Relaxed structures: P-6m2 MoC(10-10) on Fm-3m TiC(100)

10 cells of MoC(10-10) on 9 of TiC(100), with [1-211] along [011]; the film is strained by +2.9% and −0.2% in the plane and −0.9% along its normal. The learned potential PET-MAD placed the film on the substrate, for up to three pairs of terminations. DFT then relaxed up to 6 Å on each side of the interface, with the rest of the substrate held and the rest of the film rigid, and the same atoms of each slab alone.

The interface (104 C, 50 Mo and 54 Ti atoms), relaxed in r2SCAN+rVV10:
208
Lattice="9.1767 0 0 0 9.1767 0 0 0 38.4" pbc="T T F"
C -0.001 0 7.641
C 3.058 0 7.641
C 6.117 0 7.641
C -0.001 3.059 7.641
C 3.058 3.059 7.641
C 6.117 3.059 7.641
C -0.001 6.118 7.641
C 3.058 6.118 7.641
C 6.117 6.118 7.641
Ti 1.528 1.53 7.742
Ti 4.587 1.53 7.742
Ti 7.646 1.53 7.742
Ti 1.528 4.589 7.742
Ti 4.587 4.589 7.742
Ti 7.646 4.589 7.742
Ti 1.528 7.648 7.742
Ti 4.587 7.648 7.742
Ti 7.646 7.648 7.742
Ti 3.058 0.002 9.831
Ti 6.117 0.002 9.831
Ti 9.176 0.002 9.831
C 1.528 1.529 9.814
C 4.587 1.529 9.814
C 7.645 1.529 9.814
Ti 3.058 3.061 9.831
Ti 6.117 3.061 9.831
Ti 9.176 3.061 9.831
C 1.528 4.588 9.814
C 4.587 4.588 9.814
C 7.645 4.588 9.814
Ti 3.058 6.12 9.831
Ti 6.117 6.12 9.831
Ti 9.176 6.12 9.831
C 1.528 7.647 9.814
C 4.587 7.647 9.814
C 7.645 7.647 9.814
C 0 -0.001 11.967
C 3.058 -0.001 11.967
C 6.117 -0.001 11.967
Ti 1.528 1.532 11.975
Ti 4.587 1.532 11.975
Ti 7.646 1.532 11.975
C 0 3.058 11.967
C 3.058 3.058 11.967
C 6.117 3.058 11.967
Ti 1.528 4.591 11.975
Ti 4.587 4.591 11.975
Ti 7.646 4.591 11.975
C 0 6.117 11.967
C 3.058 6.117 11.967
C 6.117 6.117 11.967
Ti 1.528 7.65 11.975
Ti 4.587 7.65 11.975
Ti 7.646 7.65 11.975
Ti 6.111 0.001 14.12
C 1.525 1.528 14.146
C 4.589 1.529 14.127
C 7.64 1.535 14.124
Ti 3.057 3.075 14.123
Ti 6.117 3.064 14.118
Ti 9.17 3.063 14.117
Ti 0.005 6.115 14.129
Ti 3.057 6.114 14.128
Ti 6.117 6.116 14.129
C 1.521 7.64 14.14
C 7.65 7.638 14.146
Ti 3.063 9.172 14.108
Ti 9.175 9.161 14.107
C 1.538 4.594 14.15
C 4.584 4.597 14.15
C 7.651 4.587 14.151
C 4.582 7.652 14.153
Ti 1.517 1.538 16.195
Ti 7.636 1.514 16.239
C 3.048 0.014 16.277
Ti 4.574 1.566 16.25
C 0.005 3.049 16.292
C 3.049 3.052 16.316
C 6.1 3.085 16.276
Ti 1.54 4.572 16.305
Ti 4.618 4.603 16.274
Ti 7.66 4.577 16.264
C 3.07 6.125 16.306
C 6.122 6.119 16.325
C 9.175 6.091 16.308
Ti 1.523 7.645 16.29
Ti 7.615 7.626 16.253
Ti 4.591 7.666 16.263
C 6.13 9.164 16.274
C 9.167 9.161 16.281
Ti 3.084 0.087 18.302
Ti 3.105 6.127 18.345
Ti 9.147 9.13 18.308
Ti 6.104 0.078 18.387
C 4.614 1.517 18.411
C 7.606 1.563 18.386
Ti 9.124 2.931 18.353
Ti 3.043 3.047 18.445
Ti 6.115 3.013 18.397
Ti 0.007 6.104 18.379
Ti 6.144 6.143 18.413
C 1.525 7.618 18.511
C 1.595 4.618 18.623
C 7.699 4.496 18.729
C 4.581 4.651 18.732
C 7.705 7.6 18.728
C 4.536 7.792 18.704
C 1.386 1.401 18.86
C 8.472 4.156 20.015
C 2.066 4.876 20.019
C 4.77 5.543 19.979
C 7.644 6.81 20.025
C 1.188 7.572 19.95
C 0.439 1.231 20.086
C 3.993 8.333 20.065
C 6.697 0.231 20.421
C 3.057 2.144 20.409
C 5.832 3 20.457
Mo 7.639 2.087 20.919
Mo 6.699 4.837 20.932
Mo 5.79 7.611 20.95
Mo 2.157 0.239 20.972
Mo 4.883 1.181 20.967
Mo 1.231 3.047 20.959
Mo 3.978 3.883 21.023
Mo 0.288 5.819 21.005
Mo 3.008 6.62 20.992
Mo 8.563 8.545 20.95
C 8.105 0.735 22.606
C 1.666 1.642 22.624
C 7.203 3.463 22.616
C 0.758 4.382 22.619
C 3.51 5.296 22.626
C 6.254 6.228 22.581
C 8.995 7.17 22.617
C 2.578 8.066 22.618
C 5.321 8.981 22.622
C 4.435 2.543 22.674
Mo 9.015 2.555 23.439
Mo 8.09 5.307 23.448
Mo 4.422 7.143 23.45
Mo 7.168 8.061 23.445
Mo 0.75 8.98 23.445
Mo 3.498 0.717 23.452
Mo 6.264 1.635 23.452
Mo 2.585 3.475 23.463
Mo 5.354 4.393 23.458
Mo 1.669 6.225 23.458
C 6.718 0.26 25.119
C 0.294 1.178 25.119
C 3.047 2.095 25.119
C 5.8 3.013 25.119
C 8.553 3.931 25.119
C 2.129 4.848 25.119
C 4.882 5.766 25.119
C 7.635 6.684 25.119
C 1.212 7.601 25.119
C 3.965 8.519 25.119
Mo 2.127 0.262 25.95
Mo 4.88 1.18 25.95
Mo 7.633 2.097 25.95
Mo 1.21 3.015 25.95
Mo 3.963 3.933 25.95
Mo 6.716 4.85 25.95
Mo 0.292 5.768 25.95
Mo 3.045 6.686 25.95
Mo 5.798 7.603 25.95
Mo 8.551 8.521 25.95
C 8.092 0.72 27.618
C 1.669 1.638 27.618
C 4.422 2.556 27.618
C 7.175 3.473 27.618
C 0.751 4.391 27.618
C 3.504 5.309 27.618
C 6.257 6.226 27.618
C 9.01 7.144 27.618
C 2.586 8.062 27.618
C 5.339 8.979 27.618
Mo 3.504 0.723 28.45
Mo 6.257 1.641 28.45
Mo 9.01 2.558 28.45
Mo 2.586 3.476 28.45
Mo 5.339 4.394 28.45
Mo 8.092 5.311 28.45
Mo 1.668 6.229 28.45
Mo 4.421 7.147 28.45
Mo 7.174 8.064 28.45
Mo 0.751 8.982 28.45
C 6.716 0.26 30.191
C 0.292 1.178 30.191
C 3.045 2.095 30.191
C 5.798 3.013 30.191
C 8.551 3.931 30.191
C 2.127 4.848 30.191
C 4.88 5.766 30.191
C 7.633 6.684 30.191
C 1.21 7.601 30.191
C 3.963 8.519 30.191
Mo 2.126 0.262 30.852
Mo 4.879 1.18 30.852
Mo 7.632 2.098 30.852
Mo 1.209 3.015 30.852
Mo 3.962 3.933 30.852
Mo 6.715 4.851 30.852
Mo 0.291 5.768 30.852
Mo 3.044 6.686 30.852
Mo 5.797 7.604 30.852
Mo 8.55 8.521 30.852

The strained slab of P-6m2 MoC(10-10) alone (50 C and 50 Mo atoms), relaxed in r2SCAN+rVV10:
100
Lattice="9.1767 0 0 0 9.1767 0 0 0 24" pbc="T T F"
C 6.682 0.253 6.735
C 0.258 1.17 6.735
C 3.011 2.088 6.736
C 5.764 3.006 6.735
C 8.517 3.924 6.735
C 2.094 4.841 6.736
C 4.847 5.759 6.735
C 7.6 6.677 6.735
C 1.176 7.594 6.736
C 3.929 8.512 6.735
Mo 2.094 0.253 7.295
Mo 4.847 1.17 7.295
Mo 7.6 2.088 7.295
Mo 1.176 3.006 7.295
Mo 3.929 3.924 7.295
Mo 6.682 4.841 7.295
Mo 0.258 5.759 7.295
Mo 3.011 6.677 7.295
Mo 5.764 7.594 7.295
Mo 8.517 8.512 7.295
C 8.059 0.711 9.002
C 1.635 1.629 9.002
C 4.388 2.547 9.002
C 7.141 3.465 9.002
C 0.717 4.382 9.002
C 3.47 5.3 9.002
C 6.223 6.218 9.002
C 8.976 7.135 9.002
C 2.553 8.053 9.002
C 5.306 8.97 9.002
Mo 3.47 0.712 9.811
Mo 6.223 1.629 9.811
Mo 8.976 2.547 9.811
Mo 2.553 3.465 9.811
Mo 5.306 4.382 9.811
Mo 8.059 5.3 9.811
Mo 1.635 6.218 9.811
Mo 4.388 7.135 9.811
Mo 7.141 8.053 9.811
Mo 0.717 8.971 9.811
C 6.683 0.252 11.482
C 0.259 1.169 11.482
C 3.012 2.087 11.482
C 5.765 3.005 11.482
C 8.518 3.922 11.482
C 2.095 4.84 11.482
C 4.848 5.758 11.482
C 7.601 6.676 11.482
C 1.177 7.593 11.482
C 3.93 8.511 11.482
Mo 2.093 0.254 12.313
Mo 4.846 1.171 12.313
Mo 7.599 2.089 12.313
Mo 1.175 3.007 12.313
Mo 3.928 3.925 12.313
Mo 6.681 4.842 12.313
Mo 0.257 5.76 12.313
Mo 3.01 6.678 12.313
Mo 5.763 7.595 12.313
Mo 8.516 8.513 12.313
C 8.058 0.712 13.981
C 1.634 1.63 13.981
C 4.387 2.547 13.981
C 7.14 3.465 13.981
C 0.716 4.383 13.981
C 3.469 5.301 13.981
C 6.222 6.218 13.981
C 8.975 7.136 13.981
C 2.552 8.053 13.981
C 5.305 8.971 13.981
Mo 3.469 0.715 14.813
Mo 6.222 1.632 14.813
Mo 8.975 2.55 14.813
Mo 2.551 3.468 14.813
Mo 5.304 4.385 14.813
Mo 8.057 5.303 14.813
Mo 1.634 6.221 14.813
Mo 4.387 7.138 14.813
Mo 7.14 8.056 14.813
Mo 0.716 8.974 14.813
C 6.681 0.252 16.553
C 0.258 1.169 16.553
C 3.011 2.087 16.553
C 5.763 3.005 16.553
C 8.517 3.922 16.553
C 2.093 4.84 16.553
C 4.846 5.758 16.553
C 7.599 6.675 16.553
C 1.175 7.593 16.553
C 3.928 8.511 16.553
Mo 2.092 0.254 17.215
Mo 4.845 1.172 17.215
Mo 7.598 2.089 17.215
Mo 1.174 3.007 17.215
Mo 3.927 3.925 17.215
Mo 6.68 4.842 17.215
Mo 0.256 5.76 17.215
Mo 3.009 6.678 17.215
Mo 5.762 7.595 17.215
Mo 8.515 8.513 17.215
